Relaxed surfaces of InSbSe3 (P21/m)

Miller indices refer to the conventional cell with roughly a = 6.8 Å, b = 4.0 Å, c = 9.8 Å, beta = 90.7°. A slab's termination, or an adsorbate's site, needn't be the most stable one. Unless it was free, the lattice is the bulk crystal's, which may come from another functional.

A (001) slab (4 In, 4 Sb and 12 Se atoms), relaxed in r2SCAN+rVV10:
20
Lattice="3.9707 0 0 0 6.9109 0 0 0 30.7226" pbc="T T F"
Se 0.993 2.956 7.159
Se 2.978 6.438 7.227
Sb 2.978 4.139 8.595
In 0.993 0.64 8.729
Se 2.978 1.644 10.444
Se 0.993 5.377 10.587
In 2.978 6.383 12.302
Sb 0.993 2.883 12.425
Se 0.993 0.588 13.807
Se 2.978 4.064 13.865
Se 0.993 2.847 16.858
Se 2.978 6.323 16.916
Sb 2.978 4.028 18.298
In 0.993 0.528 18.421
Se 2.978 1.534 20.136
Se 0.993 5.267 20.279
In 2.978 6.271 21.994
Sb 0.993 2.772 22.127
Se 0.993 0.473 23.495
Se 2.978 3.955 23.564
